Relaxed structures: Pm-3m TmIn3(100) on Fm-3m SrTe(100)

1 cell of TmIn3(100) on 1 of SrTe(100), with [001] along [011]; the film is strained by +3.7% and +3.7% in the plane and −3.2% along its normal. The learned potential PET-MAD placed the film on the substrate, for up to three pairs of terminations. DFT then relaxed up to 6 Å on each side of the interface, with the rest of the substrate held and the rest of the film rigid, and the same atoms of each slab alone.

The interface (9 In, 6 Sr, 6 Te and 3 Tm atoms), relaxed in r2SCAN+rVV10:
24
Lattice="4.723 0 0 0 4.723 0 0 0 44.8" pbc="T T F"
Te 0.004 0.004 6.835
Sr 2.368 2.364 6.962
Sr 0.007 0.004 10.177
Te 2.365 2.365 10.22
Te 0 0 13.527
Sr 2.361 2.361 13.527
Sr 0 0 16.867
Te 2.361 2.361 16.867
Sr 2.362 2.361 20.215
Te 0 4.722 20.199
Sr 0.001 4.722 23.508
Te 2.363 2.36 23.577
Tm 2.365 2.359 26.673
In 0.003 4.72 26.783
In 0.004 2.359 28.836
In 2.365 4.72 28.836
Tm 2.366 2.358 31.062
In 0.005 4.72 31.074
In 0.005 2.359 33.287
In 2.366 4.72 33.287
Tm 2.366 2.356 35.49
In 0.006 4.72 35.597
In 0.006 2.355 37.865
In 2.373 4.715 37.864

The slab of Fm-3m SrTe(100) alone (6 Sr and 6 Te atoms), relaxed in r2SCAN+rVV10:
12
Lattice="4.723 0 0 0 4.723 0 0 0 30.24" pbc="T T F"
Te 0.004 0.004 6.765
Sr 2.368 2.364 6.891
Sr 0.007 0.004 10.107
Te 2.365 2.365 10.149
Te 0 0 13.456
Sr 2.361 2.361 13.456
Sr 0 0 16.796
Te 2.361 2.361 16.796
Te 0.001 4.72 20.108
Sr 2.363 2.359 20.15
Sr 0 4.72 23.367
Te 2.361 2.358 23.509

The strained slab of Pm-3m TmIn3(100) alone (9 In and 3 Tm atoms), relaxed in r2SCAN+rVV10:
12
Lattice="4.723 0 0 0 4.723 0 0 0 25.6" pbc="T T F"
In 0.007 4.718 7.257
Tm 2.368 2.356 7.445
In 0.006 2.356 9.497
In 2.368 4.718 9.497
Tm 2.369 2.356 11.725
In 0.007 4.718 11.724
In 0.007 2.356 13.92
In 2.369 4.718 13.92
Tm 2.368 2.353 16.123
In 0.009 4.718 16.23
In 0.008 2.353 18.499
In 2.375 4.712 18.497

The interface (9 In, 6 Sr, 6 Te and 3 Tm atoms), relaxed in r2SCAN+rVV10:
24
Lattice="4.723 0 0 0 4.723 0 0 0 44.8" pbc="T T F"
Te 0.004 0.004 7.003
Sr 2.368 2.364 7.129
Sr 0.007 0.004 10.344
Te 2.365 2.365 10.387
Te 0 0 13.694
Sr 2.361 2.361 13.694
Sr 0 0 17.034
Te 2.361 2.361 17.034
Sr 2.364 2.359 20.338
Te 0.002 4.721 20.367
Te 2.364 2.357 23.649
Sr 4.721 4.716 23.706
In 4.689 2.337 26.577
In 2.329 4.698 26.576
In 2.325 2.335 28.786
Tm 4.686 4.696 28.752
In 4.684 2.334 30.974
In 2.324 4.695 30.974
In 2.325 2.335 33.166
Tm 4.687 4.697 33.166
In 4.684 2.336 35.423
In 2.323 4.696 35.422
Tm 4.684 4.697 37.55
In 2.324 2.336 37.749

The strained slab of Pm-3m TmIn3(100) alone (9 In and 3 Tm atoms), relaxed in r2SCAN+rVV10:
12
Lattice="4.723 0 0 0 4.723 0 0 0 25.6" pbc="T T F"
In 4.694 2.341 7.223
In 2.332 4.706 7.222
In 2.332 2.341 9.489
Tm 4.694 4.702 9.531
In 4.694 2.34 11.718
In 2.333 4.702 11.718
In 2.333 2.341 13.916
Tm 4.695 4.702 13.916
In 4.692 2.341 16.172
In 2.331 4.701 16.172
Tm 4.692 4.702 18.3
In 2.332 2.341 18.499
